Relaxed structures from a DFT study of these cases:
- a Si dangling bond (backed by three Si) with added F near the interface of HfO2 on Si(001)
- a Si dangling bond (backed by three Si) near the interface of HfO2 on Si(001)

They can include metastable forms and reference structures, such as a clean host or a free molecule. Learned potentials proposed many of the starting structures, and made any amorphous part.

A periodic cell (FH4Hf39O90Si104, net moment 1 μB), relaxed in r2SCAN:
238
Lattice="10.8885 0 0 0 10.8885 0 -0.3885 -0.5417 31.6355" pbc="T T T"
O 1.312 9.347 0.145
O 1.195 4.183 0.244
Si 7.625 8.382 0.363
Si 0.145 10.481 0.381
Si 5.354 10.713 0.413
Si 2.394 3.092 0.512
Si 10.859 5.204 0.633
Si 7.431 3.175 0.715
Si 5.809 4.965 0.7
Si 2.38 8.221 0.67
Si 1.219 1.339 1.624
Si 9.308 9.481 1.672
Si 6.525 1.337 1.833
Si 9.292 4.028 1.897
Si 3.964 4.098 1.918
Si 6.66 6.798 1.857
Si 3.917 9.506 1.856
Si 1.13 6.753 1.957
Si 8.001 -0.021 3.099
Si 2.548 0.067 3.106
Si 10.716 2.601 3.115
Si 8.014 5.475 3.245
Si 5.263 8.12 3.207
Si 10.612 8.163 3.173
Si 5.21 2.658 3.277
Si 2.576 5.442 3.255
Si 1.133 9.603 4.427
Si 9.342 1.316 4.524
Si 1.19 4.001 4.506
Si 6.647 9.507 4.512
Si 3.863 1.313 4.615
Si 6.612 4.074 4.562
Si 3.89 6.806 4.611
Si 9.338 6.812 4.602
Si 10.692 5.366 5.841
Si 2.503 8.277 5.789
Si 5.276 -0.056 5.911
Si 10.684 -0.026 5.905
Si 2.514 2.68 5.95
Si 7.996 2.695 5.896
Si 7.972 8.166 5.934
Si 5.259 5.425 5.954
Si 0.841 7.119 6.941
Si 1.157 1.316 7.286
Si 6.644 1.314 7.273
Si 3.967 3.972 7.306
Si 9.363 4.047 7.268
Si 6.633 6.789 7.291
Si 3.891 9.485 7.269
Si 9.301 9.546 7.301
F 2.022 6.296 8.017
Si 2.547 -0.032 8.623
Si 10.716 2.688 8.645
Si 8.014 5.423 8.618
Si 5.248 8.11 8.647
Si 7.966 -0.013 8.691
Si 5.315 2.639 8.68
Si 10.624 8.204 8.681
Si 2.857 5.124 9.002
Si 3.895 1.294 10.023
Si 9.376 1.336 10.026
Si 6.687 4.06 9.993
Si 9.358 6.744 10.031
Si 1.224 9.481 9.994
Si 6.595 9.47 10.029
Si 1.169 3.958 10.114
Si 4.055 6.756 10.165
Si -0.108 -0.025 11.349
Si 5.233 -0.061 11.396
Si 8.041 2.73 11.364
Si 10.735 5.402 11.419
Si 2.573 8.12 11.379
Si 7.951 8.068 11.374
Si 2.566 2.615 11.452
Si 5.396 5.359 11.467
Si 6.586 1.414 12.637
Si 9.363 9.482 12.591
Si 1.25 6.755 12.746
Si 1.198 1.287 12.842
Si 3.954 4.012 12.758
Si 9.38 4.05 12.814
Si 3.886 9.465 12.806
Si 6.673 6.721 12.874
Si 7.996 0.034 13.818
Si 10.695 8.136 13.97
Si 2.657 5.403 14.116
Si 2.552 -0.058 14.227
Si -0.114 2.716 14.193
Si 5.285 2.675 14.16
Si 5.228 8.071 14.166
Si 8.03 5.354 14.254
Si 6.692 9.587 15.165
Si 9.243 1.31 15.315
Si 9.493 6.758 15.443
Si 1.32 4.084 15.538
Si 1.125 9.398 15.452
Si 3.971 1.288 15.588
Si 6.607 4.008 15.633
Si 3.932 6.715 15.661
Si 8.12 8.331 16.447
Si 10.332 10.592 16.568
Si 0.358 5.858 16.746
Si 1.996 7.607 16.686
Si 5.564 -0.027 16.767
Si 7.692 2.277 16.812
Si 2.92 2.952 16.908
Si 5.151 5.192 17.12
O 9.181 9.481 17.211
O 6.981 7.637 17.335
O 6.646 1.092 17.354
O 4.038 4.008 17.59
O 10.586 0.425 18.028
H 8.398 2.82 17.998
O 5.007 9.876 17.973
H 2.176 8.053 18.085
O 2.354 2.319 18.305
O -0.006 5.408 18.252
O 5.737 5.751 18.546
Hf 5.971 7.996 19.039
Hf 9.221 10.232 19.313
O 7.71 8.983 19.406
Hf 0.987 1.396 19.47
O 1.667 10.293 19.544
O 3.905 7.884 19.581
Hf 3.671 9.995 19.709
O 10.566 2.838 19.791
O 8.569 6.149 19.844
O 8.08 0.901 19.887
O 4.324 1.058 19.932
O 5.968 3.012 20.031
Hf 10.105 4.858 19.985
Hf 3.933 3.166 20.202
O 10.11 8.743 20.302
Hf 6.823 4.955 20.447
O 2.475 4.555 20.485
O 5.483 9.725 20.627
O 8.495 3.775 20.666
O 10.48 0.376 20.788
Hf 6.241 0.896 20.774
O 6.512 7.129 20.753
O 2.079 1.965 21.076
O 4.809 5.059 21.054
Hf 3.331 6.616 21.137
Hf 8.38 7.851 21.172
Hf 9.202 2.008 21.389
Hf 0.853 9.58 21.479
O 0.348 5.281 21.55
O 1.516 7.647 21.576
O 2.946 10.069 21.638
O 7.624 9.902 21.881
O 7.3 1.944 22.186
O 4.041 2.882 22.239
Hf 1.661 3.811 22.288
O 4.413 7.669 22.33
O 9.136 6.349 22.412
O 6.895 4.943 22.497
O 5.238 0.471 22.645
O -0.227 2.831 22.561
Hf 3.194 0.871 22.744
O 10.18 8.74 22.848
Hf 5.696 9.114 22.75
O 3.03 5.438 22.932
Hf 0.158 6.771 23
Hf 5.011 4.533 23.222
O 7.416 7.969 23.244
O 1.067 -0.243 23.265
O 9.22 0.778 23.394
O 2.038 2.263 23.687
Hf 8.619 9.765 23.713
Hf 7.833 6.015 24.014
Hf 0.206 1.486 24.091
Hf 6.778 1.493 24.096
O 0.862 5.048 24.062
O 1.634 7.739 24.341
O 5.976 3.253 24.41
O 6.677 10.361 24.428
O 3.297 -0.244 24.494
O 5.724 6.002 24.509
O 4.965 8.6 24.75
O 9.932 6.665 24.836
Hf 2.616 6.003 24.948
O 3.662 4.252 25.09
O 8.546 4.427 25.209
Hf 1.654 9.587 25.264
O 0.247 2.87 25.54
O 5.129 1.338 25.592
O 8.866 9.627 25.702
O 0.723 0.409 25.798
O 7.996 1.524 25.761
Hf 10.516 4.814 25.766
O 7.65 7.052 25.838
Hf 4.778 10.28 25.896
Hf 5.674 7.265 26.091
Hf 4.387 3.004 26.4
O 1.409 5.674 26.546
O 3.659 6.849 26.483
Hf 9.406 7.782 26.568
O 0.349 8.714 26.73
Hf 7.8 3.3 26.844
O 3.049 9.498 26.787
O 5.942 4.203 26.888
O 6.229 9.208 27.045
Hf 8.009 -0.124 27.305
O 2.508 2.705 27.333
Hf 0.48 1.838 27.36
O 9.775 3.395 27.357
O 9.89 6.003 27.507
O 4.493 0.332 27.937
O 9.818 0.509 27.86
O 7.094 1.712 28.011
Hf 2.335 6.689 28.114
O 6.116 6.745 28.105
O 8.894 8.909 28.21
O 1.432 0.235 28.552
O 4.733 2.962 28.746
O 7.825 4.334 28.739
O 3.676 5.305 28.665
Hf -0.071 9.732 28.681
Hf 3.121 9.946 28.81
Hf 5.858 4.901 28.87
Hf 10.094 4.641 29.017
O 1.639 8.479 29.001
O 0.534 2.991 29.089
Hf 2.51 3.639 29.142
O 6.934 -0.431 29.184
O 1.201 5.387 29.177
O 4.374 8.449 29.234
Hf 6.358 8.492 29.169
Hf 5.636 1.179 29.272
O 7.478 7.356 30.474
O 10.192 10.246 30.503
O 4.419 -0.024 30.639
O 2.786 2.448 30.726
O 5.336 4.854 30.78
H 7.244 2.278 30.87
O 9.76 5.145 30.906
H 2.645 6.998 31.152
O 6.083 9.027 31.557

A periodic cell (FH4Hf39O90Si104, charge +1), relaxed in r2SCAN:
238
Lattice="10.8885 0 0 0 10.8885 0 -0.3885 -0.5417 31.6355" pbc="T T T"
O 1.306 9.311 0.149
O 1.163 4.112 0.276
Si 7.627 8.364 0.367
Si 0.143 10.449 0.38
Si 5.353 10.698 0.409
Si 2.387 3.047 0.519
Si 10.846 5.162 0.635
Si 7.424 3.155 0.713
Si 5.806 4.95 0.7
Si 2.375 8.179 0.653
Si 1.218 1.282 1.65
Si 9.312 9.453 1.681
Si 6.522 1.316 1.832
Si 3.914 9.463 1.836
Si 9.276 3.997 1.902
Si 3.955 4.077 1.907
Si 1.122 6.717 1.948
Si 6.672 6.772 1.869
Si 2.529 -0.036 3.129
Si 7.998 -0.044 3.095
Si 10.699 2.567 3.111
Si 2.568 5.414 3.248
Si 5.267 8.105 3.203
Si 10.61 8.119 3.18
Si 5.194 2.631 3.264
Si 8.015 5.439 3.264
Si 9.335 1.277 4.525
Si 1.164 3.981 4.486
Si 1.138 9.49 4.495
Si 6.65 9.493 4.513
Si 3.855 1.25 4.574
Si 6.599 4.038 4.555
Si 3.895 6.782 4.591
Si 9.339 6.776 4.616
Si 5.275 -0.064 5.905
Si 10.676 -0.076 5.9
Si 2.481 2.608 5.872
Si 7.974 2.662 5.884
Si 5.243 5.403 5.929
Si 10.701 5.352 5.87
Si 2.515 8.146 5.893
Si 7.968 8.142 5.932
Si 3.882 3.948 7.2
Si 9.331 4.022 7.246
Si 1.123 6.775 7.224
Si 1.133 1.288 7.265
Si 6.617 1.318 7.286
Si 6.62 6.766 7.283
Si 3.887 9.491 7.266
Si 9.335 9.479 7.31
Si 2.229 5.088 8.376
Si 2.545 -0.023 8.612
Si 10.619 2.607 8.608
Si 8.013 5.421 8.607
Si 5.302 8.184 8.62
Si 7.972 -0.043 8.667
Si 5.255 2.687 8.661
Si 10.705 8.118 8.67
F 3.214 5.894 9.586
Si 3.88 1.318 10.007
Si 9.318 1.309 10.023
Si 1.044 3.917 10.01
Si 6.652 4.099 9.972
Si 9.346 6.752 10.023
Si 1.222 9.505 9.983
Si 6.618 9.509 10.046
Si 4.247 7.08 10.357
Si -0.118 0.002 11.34
Si 8.016 2.763 11.343
Si 5.237 -0.009 11.394
Si 2.548 2.694 11.378
Si 10.727 5.414 11.388
Si 7.972 8.105 11.379
Si 5.44 5.429 11.501
Si 2.575 8.261 11.465
Si 6.593 1.45 12.639
Si 9.38 9.511 12.603
Si 3.941 4.069 12.725
Si 1.265 6.767 12.725
Si 1.209 1.346 12.799
Si 9.377 4.072 12.798
Si 6.721 6.772 12.907
Si 3.916 9.562 12.868
Si 8.004 0.065 13.817
Si 10.711 8.151 13.964
Si 5.278 2.721 14.136
Si 2.663 5.435 14.115
Si 2.55 0.022 14.24
Si -0.115 2.744 14.174
Si 5.246 8.113 14.181
Si 8.057 5.376 14.267
Si 6.708 9.623 15.176
Si 9.253 1.339 15.313
Si 1.134 9.432 15.439
Si 1.322 4.112 15.527
Si 9.511 6.785 15.453
Si 3.981 1.343 15.59
Si 6.606 4.037 15.623
Si 3.943 6.748 15.657
Si 8.128 8.357 16.453
Si 10.338 -0.273 16.568
Si 2.011 7.647 16.68
Si 5.567 0.008 16.768
Si 7.696 2.309 16.806
Si 0.376 5.888 16.751
Si 2.92 2.988 16.909
Si 5.157 5.224 17.119
O 9.194 9.5 17.204
O 6.653 1.126 17.345
O 6.978 7.662 17.322
O 4.033 4.052 17.572
O 10.598 0.444 18.022
H 8.404 2.862 17.986
O 5.004 9.906 17.957
H 2.202 8.094 18.076
O 2.356 2.338 18.292
O 0.021 5.428 18.251
O 5.748 5.773 18.54
Hf 5.983 8.009 19.05
Hf 9.237 10.243 19.316
O 7.729 8.99 19.398
Hf 1.002 1.41 19.474
O 1.675 10.302 19.536
O 3.916 7.893 19.574
Hf 3.678 10.005 19.708
O 10.577 2.848 19.785
O 8.582 6.156 19.835
O 8.091 0.91 19.878
O 4.337 1.065 19.928
O 5.983 3.022 20.021
Hf 10.118 4.867 19.985
Hf 3.952 3.174 20.22
O 10.126 8.749 20.297
O 2.488 4.558 20.488
Hf 6.838 4.961 20.451
O 5.499 9.726 20.61
O 8.511 3.784 20.668
O 10.492 0.385 20.785
Hf 6.253 0.896 20.77
O 6.529 7.137 20.754
O 2.095 1.972 21.076
O 4.823 5.063 21.054
Hf 3.34 6.618 21.137
Hf 8.399 7.859 21.173
Hf 9.212 2.015 21.389
O 0.359 5.285 21.549
Hf 0.864 9.582 21.476
O 1.527 7.651 21.576
O 2.956 10.074 21.632
O 7.636 9.905 21.876
O 7.308 1.947 22.179
O 4.063 2.878 22.246
Hf 1.669 3.816 22.292
O 4.424 7.674 22.323
O 9.146 6.351 22.406
O 6.908 4.946 22.496
O 5.25 0.465 22.639
O -0.217 2.833 22.559
Hf 3.206 0.869 22.749
Hf 5.709 9.112 22.748
O 10.186 8.741 22.841
O 3.043 5.44 22.933
Hf 0.167 6.773 23.001
Hf 5.026 4.533 23.227
O 7.429 7.973 23.244
O 1.077 -0.244 23.262
O 9.227 0.782 23.392
O 2.047 2.262 23.685
Hf 8.628 9.767 23.715
Hf 7.845 6.017 24.013
Hf 0.215 1.484 24.088
Hf 6.787 1.494 24.09
O 0.87 5.046 24.059
O 1.64 7.734 24.343
O 6.006 3.259 24.41
O 6.683 10.36 24.429
O 3.304 -0.251 24.491
O 5.733 6.002 24.508
O 4.974 8.596 24.745
O 9.938 6.662 24.833
Hf 2.624 5.997 24.948
O 3.672 4.244 25.087
O 8.552 4.426 25.206
Hf 1.662 9.581 25.263
O 0.255 2.864 25.54
O 5.127 1.341 25.576
O 8.877 9.622 25.702
O 0.728 0.402 25.795
O 8.002 1.517 25.759
Hf 10.521 4.806 25.763
O 7.655 7.048 25.84
Hf 4.792 10.279 25.886
Hf 5.677 7.261 26.09
Hf 4.382 2.994 26.404
O 1.415 5.661 26.544
O 3.664 6.838 26.487
Hf 9.411 7.774 26.567
O 0.356 8.708 26.736
Hf 7.797 3.294 26.833
O 3.062 9.487 26.78
O 5.937 4.193 26.893
O 6.237 9.203 27.043
Hf 8.016 -0.129 27.303
O 2.509 2.697 27.337
Hf 0.481 1.829 27.359
O 9.773 3.383 27.353
O 9.897 5.993 27.505
O 4.499 0.33 27.927
O 9.824 0.497 27.864
O 7.096 1.706 28.006
Hf 2.33 6.67 28.112
O 6.12 6.735 28.103
O 8.896 8.897 28.211
O 1.438 0.222 28.551
O 7.825 4.327 28.736
O 3.675 5.294 28.672
Hf -0.064 9.72 28.677
O 4.731 2.954 28.761
Hf 3.129 9.932 28.794
Hf 5.859 4.893 28.869
Hf 10.088 4.625 29.01
O 1.652 8.465 29.002
O 0.533 2.979 29.089
Hf 2.509 3.625 29.146
O 6.942 -0.438 29.187
O 1.199 5.37 29.183
O 4.399 8.46 29.25
Hf 6.378 8.483 29.159
Hf 5.639 1.169 29.264
O 7.484 7.343 30.481
O 10.195 10.224 30.507
O 4.43 -0.023 30.646
O 2.77 2.422 30.731
O 5.34 4.851 30.788
H 7.257 2.272 30.874
O 9.754 5.107 30.91
H 2.628 6.95 31.135
O 6.093 9.015 31.583

A periodic cell (FH4Hf39O90Si104, charge +1), relaxed in r2SCAN:
238
Lattice="10.8885 0 0 0 10.8885 0 -0.3885 -0.5417 31.6355" pbc="T T T"
O 1.32 9.377 0.158
O 1.187 4.193 0.269
Si 7.628 8.407 0.373
Si 0.144 10.502 0.377
Si 5.366 10.744 0.421
Si 2.391 3.106 0.52
Si 10.853 5.223 0.63
Si 7.445 3.196 0.728
Si 5.818 4.983 0.703
Si 2.387 8.246 0.669
Si 1.215 1.356 1.635
Si 9.313 9.503 1.677
Si 6.532 1.362 1.846
Si 3.969 4.116 1.916
Si 9.294 4.058 1.913
Si 1.13 6.775 1.949
Si 6.663 6.818 1.869
Si 3.921 9.531 1.859
Si 8.006 0 3.104
Si 2.547 0.082 3.116
Si 10.717 2.629 3.126
Si 2.578 5.463 3.245
Si 5.261 8.144 3.213
Si 10.616 8.183 3.171
Si 5.212 2.68 3.283
Si 8.012 5.495 3.263
Si 1.128 9.621 4.431
Si 9.342 1.338 4.525
Si 1.198 4.034 4.508
Si 6.647 9.532 4.511
Si 3.864 1.333 4.619
Si 6.612 4.092 4.573
Si 3.886 6.82 4.609
Si 9.334 6.843 4.604
Si 2.503 8.296 5.797
Si 5.276 -0.038 5.915
Si 10.685 0.002 5.903
Si 7.995 2.71 5.902
Si 10.685 5.387 5.851
Si 7.961 8.189 5.933
Si 2.512 2.702 5.954
Si 5.258 5.446 5.96
Si 0.888 7.095 6.982
Si 1.166 1.328 7.289
Si 6.648 1.325 7.281
Si 3.977 3.981 7.308
Si 9.366 4.055 7.279
Si 6.641 6.799 7.294
Si 3.899 9.498 7.279
Si 9.293 9.574 7.286
F 2.007 6.304 8.076
Si 2.557 -0.021 8.623
Si 10.725 2.692 8.649
Si 8.014 5.425 8.62
Si 7.971 -0.004 8.694
Si 5.324 2.643 8.694
Si 5.258 8.116 8.651
Si 10.614 8.222 8.66
Si 2.883 5.111 9.017
Si 3.907 1.29 10.03
Si 9.389 1.335 10.03
Si 6.701 4.059 10.001
Si 9.367 6.738 10.021
Si 1.241 9.48 9.98
Si 6.611 9.47 10.034
Si 1.187 3.95 10.126
Si 4.077 6.75 10.174
Si -0.099 -0.037 11.349
Si 5.246 -0.063 11.403
Si 8.053 2.727 11.37
Si -0.14 5.406 11.423
Si 2.58 8.116 11.381
Si 7.969 8.069 11.377
Si 2.583 2.609 11.466
Si 5.413 5.352 11.48
Si 6.602 1.409 12.642
Si 9.378 9.476 12.6
Si 1.214 1.272 12.84
Si 3.97 4.006 12.768
Si 9.394 4.045 12.814
Si 1.263 6.752 12.753
Si 3.901 9.457 12.806
Si 6.696 6.715 12.876
Si 8.009 0.027 13.821
Si 10.708 8.131 13.981
Si 2.67 5.396 14.119
Si 2.569 -0.071 14.229
Si -0.101 2.705 14.188
Si 5.303 2.667 14.168
Si 5.244 8.063 14.165
Si 8.049 5.345 14.258
Si 6.705 9.579 15.167
Si 9.258 1.302 15.315
Si 9.505 6.751 15.45
Si 1.333 4.072 15.532
Si 1.141 9.391 15.46
Si 3.986 1.279 15.588
Si 6.625 4.001 15.638
Si 3.947 6.706 15.659
Si 8.129 8.323 16.454
Si 10.344 10.583 16.573
Si 0.371 5.846 16.745
Si 2.012 7.596 16.688
Si 5.575 -0.035 16.769
Si 7.709 2.269 16.817
Si 2.928 2.941 16.905
Si 5.162 5.185 17.12
O 9.193 9.471 17.206
O 6.66 1.084 17.345
O 6.981 7.631 17.329
O 4.046 4 17.57
O 10.593 0.421 18.026
H 8.42 2.808 18
O 5.012 9.869 17.966
H 2.193 8.034 18.087
O 0.009 5.393 18.247
O 2.356 2.305 18.291
O 5.741 5.745 18.543
Hf 5.977 7.989 19.044
Hf 9.231 10.226 19.315
O 7.719 8.976 19.4
Hf 0.997 1.39 19.474
O 1.672 10.283 19.539
O 3.911 7.875 19.576
Hf 3.675 9.988 19.711
O 10.575 2.831 19.789
O 8.578 6.141 19.837
O 8.089 0.896 19.881
O 4.337 1.047 19.927
O 5.98 3.006 20.022
Hf 10.112 4.85 19.985
Hf 3.95 3.156 20.218
O 10.118 8.734 20.299
Hf 6.833 4.945 20.449
O 2.485 4.542 20.485
O 5.491 9.709 20.619
O 8.506 3.769 20.668
O 10.488 0.369 20.787
Hf 6.252 0.877 20.772
O 6.522 7.12 20.752
O 2.093 1.957 21.076
O 4.818 5.048 21.056
Hf 3.336 6.604 21.137
Hf 8.39 7.843 21.169
Hf 9.209 2 21.389
O 0.356 5.275 21.547
Hf 0.859 9.571 21.478
O 1.523 7.639 21.577
O 2.952 10.062 21.636
O 7.626 9.902 21.877
O 7.303 1.936 22.179
O 4.061 2.865 22.247
Hf 1.664 3.804 22.288
O 4.419 7.659 22.326
O 9.141 6.342 22.406
O 6.904 4.938 22.496
O 5.245 0.455 22.642
O -0.22 2.823 22.559
Hf 3.202 0.861 22.747
Hf 5.7 9.102 22.748
O 10.181 8.733 22.843
O 3.038 5.426 22.932
Hf 0.162 6.764 22.999
Hf 5.023 4.523 23.226
O 7.422 7.966 23.24
O 1.071 -0.254 23.266
O 9.224 0.774 23.39
O 2.043 2.254 23.685
Hf 8.623 9.76 23.71
Hf 7.838 6.012 24.011
Hf 0.211 1.477 24.09
Hf 6.782 1.489 24.088
O 0.865 5.04 24.058
O 1.636 7.728 24.343
O 6.009 3.256 24.414
O 6.679 10.355 24.435
O 3.299 -0.258 24.492
O 5.726 5.997 24.506
O 4.968 8.591 24.745
O 9.933 6.66 24.832
Hf 2.62 5.99 24.944
O 3.668 4.237 25.087
O 8.548 4.425 25.201
Hf 1.657 9.577 25.261
O 0.248 2.861 25.539
O 5.12 1.34 25.57
O 8.877 9.622 25.699
O 0.728 0.4 25.799
O 8 1.517 25.755
Hf 10.515 4.805 25.76
O 7.649 7.046 25.838
Hf 4.791 10.277 25.883
Hf 5.671 7.256 26.089
Hf 4.378 2.991 26.405
O 1.409 5.656 26.54
O 3.657 6.835 26.485
Hf 9.406 7.775 26.564
O 0.355 8.703 26.739
Hf 7.789 3.299 26.826
O 3.06 9.482 26.783
O 5.929 4.201 26.889
O 6.235 9.207 27.042
Hf 8.012 -0.121 27.294
O 2.502 2.702 27.337
Hf 0.476 1.832 27.359
O 9.765 3.385 27.351
O 9.891 5.994 27.502
O 4.491 0.34 27.923
O 9.819 0.499 27.86
O 7.09 1.715 27.998
Hf 2.313 6.675 28.103
O 6.111 6.745 28.107
O 8.891 8.9 28.21
O 1.432 0.227 28.552
O 7.819 4.336 28.733
O 3.663 5.31 28.679
Hf -0.071 9.724 28.677
O 4.725 2.966 28.757
Hf 3.123 9.937 28.787
Hf 5.85 4.901 28.865
Hf 10.075 4.632 29.008
O 1.648 8.47 29.004
O 0.523 2.986 29.09
Hf 2.498 3.64 29.141
O 6.941 -0.423 29.18
O 1.186 5.38 29.178
Hf 6.382 8.498 29.155
Hf 5.632 1.179 29.258
O 4.408 8.491 29.27
O 7.485 7.376 30.491
O 10.188 10.251 30.502
O 4.441 0.018 30.659
O 2.775 2.46 30.735
O 5.351 4.868 30.787
H 7.283 2.309 30.893
O 9.748 5.145 30.904
H 2.652 7.019 31.157
O 6.099 9.058 31.597

A periodic cell (FH4Hf39O90Si104, charge +1), relaxed in HSE06:
238
Lattice="10.8885 0 0 0 10.8885 0 -0.3885 -0.5417 31.6355" pbc="T T T"
O 6.499 9.621 0.009
O 1.33 9.388 0.185
O 1.182 4.189 0.306
Si 7.629 8.425 0.396
Si 0.151 10.508 0.387
Si 2.39 3.11 0.542
Si 5.384 10.766 0.453
Si 10.855 5.227 0.644
Si 5.823 4.986 0.722
Si 2.393 8.261 0.7
Si 7.448 3.206 0.772
Si 1.214 1.362 1.653
Si 9.32 9.513 1.692
Si 6.539 1.373 1.887
Si 3.972 4.12 1.933
Si 9.298 4.072 1.937
Si 6.661 6.828 1.88
Si 3.926 9.549 1.879
Si 1.131 6.781 1.964
Si 8.015 0.006 3.125
Si 2.547 0.091 3.134
Si 10.719 2.636 3.141
Si 5.261 8.152 3.227
Si 10.616 8.189 3.184
Si 5.21 2.689 3.305
Si 2.579 5.469 3.256
Si 8.007 5.507 3.274
Si 1.129 9.625 4.442
Si 9.346 1.345 4.54
Si 1.2 4.04 4.518
Si 6.649 9.538 4.522
Si 3.861 1.341 4.635
Si 6.613 4.101 4.584
Si 3.888 6.826 4.618
Si 9.328 6.853 4.612
Si 10.677 5.393 5.848
Si 2.504 8.299 5.804
Si 5.276 -0.033 5.92
Si 10.687 0.006 5.912
Si 7.995 2.716 5.908
Si 7.959 8.196 5.943
Si 2.509 2.709 5.965
Si 5.258 5.452 5.967
Si 0.883 7.099 6.982
Si 1.165 1.332 7.294
Si 6.649 1.327 7.282
Si 3.981 3.981 7.313
Si 9.365 4.06 7.281
Si 6.639 6.804 7.299
Si 3.899 9.503 7.281
Si 9.293 9.578 7.291
F 1.984 6.271 8.064
Si 2.555 -0.019 8.622
Si 10.721 2.695 8.648
Si 8.011 5.427 8.618
Si 5.255 8.12 8.649
Si 7.969 -0.002 8.694
Si 5.324 2.641 8.693
Si 10.612 8.225 8.661
Si 2.88 5.109 9.019
Si 3.905 1.29 10.025
Si 9.384 1.338 10.025
Si 6.697 4.061 9.995
Si 9.363 6.738 10.017
Si 1.236 9.484 9.976
Si 6.607 9.473 10.028
Si 1.183 3.945 10.127
Si 4.069 6.757 10.167
Si -0.107 -0.036 11.34
Si 5.241 -0.064 11.396
Si 8.048 2.729 11.361
Si 10.742 5.405 11.415
Si 2.572 8.119 11.373
Si 7.962 8.068 11.365
Si 2.577 2.603 11.457
Si 5.404 5.352 11.467
Si 6.597 1.41 12.629
Si 9.37 9.475 12.585
Si 1.257 6.752 12.74
Si 1.207 1.268 12.829
Si 3.963 4.003 12.75
Si 9.388 4.044 12.803
Si 3.894 9.457 12.796
Si 6.689 6.715 12.86
Si 8 0.022 13.803
Si 10.699 8.129 13.962
Si 5.295 2.667 14.147
Si 2.661 5.391 14.096
Si 5.236 8.059 14.146
Si 2.56 -0.075 14.215
Si -0.108 2.702 14.17
Si 8.04 5.345 14.239
Si 6.693 9.575 15.149
Si 9.253 1.295 15.293
Si 9.495 6.752 15.43
Si 1.129 9.384 15.44
Si 1.325 4.071 15.508
Si 3.979 1.279 15.563
Si 6.614 4.001 15.613
Si 3.939 6.696 15.63
Si 8.12 8.326 16.436
Si 10.333 10.576 16.558
Si 5.562 -0.035 16.747
Si 0.358 5.84 16.72
Si 2.003 7.582 16.654
Si 7.699 2.265 16.778
Si 2.919 2.939 16.878
Si 5.151 5.181 17.099
O 9.182 9.47 17.19
O 6.652 1.085 17.305
O 6.975 7.645 17.317
O 4.035 3.997 17.534
O 10.588 0.406 18.011
H 8.408 2.796 17.965
O 5.002 9.884 17.954
H 2.203 8.014 18.052
O -0.013 5.387 18.217
O 2.339 2.295 18.253
O 5.729 5.742 18.517
Hf 5.975 7.987 19.035
Hf 9.226 10.221 19.305
O 7.721 8.965 19.4
Hf 0.997 1.387 19.457
O 1.674 10.287 19.53
O 3.909 7.884 19.568
Hf 3.677 9.993 19.709
O 10.573 2.824 19.78
O 8.579 6.131 19.846
O 8.085 0.883 19.884
O 4.335 1.052 19.939
O 5.975 3.002 20.041
Hf 10.112 4.841 19.966
Hf 3.95 3.159 20.233
O 10.11 8.737 20.298
O 2.488 4.55 20.487
Hf 6.833 4.94 20.457
O 5.491 9.713 20.612
O 8.508 3.762 20.656
O 6.521 7.108 20.734
O 10.489 0.367 20.768
Hf 6.249 0.876 20.78
O 2.095 1.969 21.056
O 4.817 5.048 21.058
Hf 3.335 6.607 21.133
Hf 8.383 7.837 21.164
Hf 9.209 1.995 21.379
O 0.345 5.27 21.536
Hf 0.853 9.568 21.469
O 1.517 7.638 21.571
O 2.941 10.066 21.626
O 7.616 9.89 21.881
O 7.311 1.921 22.188
O 4.048 2.872 22.251
Hf 1.657 3.806 22.282
O 4.419 7.663 22.317
O 9.136 6.346 22.412
O -0.221 2.815 22.55
O 6.9 4.931 22.5
O 5.238 0.455 22.641
Hf 3.192 0.858 22.739
Hf 5.698 9.101 22.749
O 10.181 8.732 22.838
O 3.035 5.435 22.927
Hf 0.155 6.763 22.992
Hf 5.014 4.529 23.227
O 7.418 7.96 23.235
O 1.076 -0.255 23.259
O 9.238 0.758 23.384
O 2.035 2.251 23.67
Hf 8.617 9.754 23.705
Hf 7.836 6.008 24.015
Hf 0.209 1.474 24.082
Hf 6.764 1.487 24.094
O 0.863 5.043 24.052
O 1.626 7.727 24.339
O 5.972 3.245 24.418
O 6.676 10.353 24.425
O 3.302 -0.264 24.485
O 5.734 5.992 24.509
O 4.975 8.583 24.747
O 9.929 6.649 24.832
Hf 2.61 5.994 24.937
O 3.664 4.249 25.079
O 8.546 4.418 25.21
Hf 1.656 9.579 25.248
O 0.243 2.855 25.535
O 5.119 1.328 25.584
O 8.867 9.611 25.694
O 0.734 0.401 25.788
O 7.985 1.513 25.755
Hf 10.512 4.798 25.758
O 7.65 7.04 25.84
Hf 4.791 10.267 25.879
Hf 5.675 7.248 26.094
Hf 4.384 2.998 26.387
O 1.407 5.652 26.533
O 3.653 6.829 26.481
Hf 9.411 7.77 26.558
O 0.348 8.712 26.729
Hf 7.799 3.291 26.843
O 3.06 9.48 26.77
O 5.936 4.184 26.899
O 6.228 9.19 27.04
Hf 8.022 -0.128 27.295
O 2.513 2.696 27.333
Hf 0.487 1.827 27.351
O 9.777 3.386 27.351
O 9.9 5.989 27.502
O 4.502 0.316 27.93
O 9.831 0.492 27.853
O 7.114 1.704 28.013
Hf 2.314 6.653 28.097
O 6.102 6.734 28.117
O 8.904 8.899 28.203
O 1.438 0.216 28.546
O 7.822 4.329 28.733
O 3.669 5.291 28.677
Hf -0.067 9.72 28.674
O 4.731 2.948 28.762
Hf 3.121 9.923 28.764
Hf 5.848 4.883 28.875
Hf 10.087 4.625 29.01
O 1.654 8.453 28.982
O 0.534 2.978 29.08
Hf 2.507 3.622 29.144
O 6.95 -0.438 29.168
O 1.198 5.36 29.176
Hf 6.381 8.491 29.155
Hf 5.643 1.162 29.257
O 4.416 8.508 29.293
O 7.475 7.398 30.515
O 10.209 10.245 30.508
O 4.487 0.051 30.693
O 2.762 2.468 30.756
O 5.362 4.841 30.8
H 7.288 2.311 30.941
O 9.766 5.133 30.908
H 2.656 7.035 31.188
